Relaxed crystal structures

CaAlSi2 (P-3m1), relaxed in r2SCAN:
{"group": "P-3m1", "cell": {"a": 4.055, "c": 11.838}, "sites": [["Ca", "2c", 0, 0, 0.1983], ["Al", "2d", "1/3", "2/3", 0.4235], ["Si", "2d", "1/3", "2/3", 0.0315], ["Si", "2d", "1/3", "2/3", 0.6421]]}

ScMg2Al (F-43m), relaxed in r2SCAN:
{"group": "F-43m", "cell": {"a": 6.873}, "sites": [["Sc", "4a", 0, 0, 0], ["Mg", "4b", 0.5, 0.5, 0.5], ["Mg", "4c", 0.25, 0.25, 0.25], ["Al", "4d", 0.75, 0.75, 0.75]]}

CaCd2Al (Cmcm), relaxed in r2SCAN:
{"group": "Cmcm", "cell": {"a": 4.575, "b": 10.947, "c": 7.421}, "sites": [["Ca", "4c", 0, 0.077, 0.25], ["Cd", "8f", 0, 0.3692, 0.0539], ["Al", "4c", 0, 0.7867, 0.25]]}
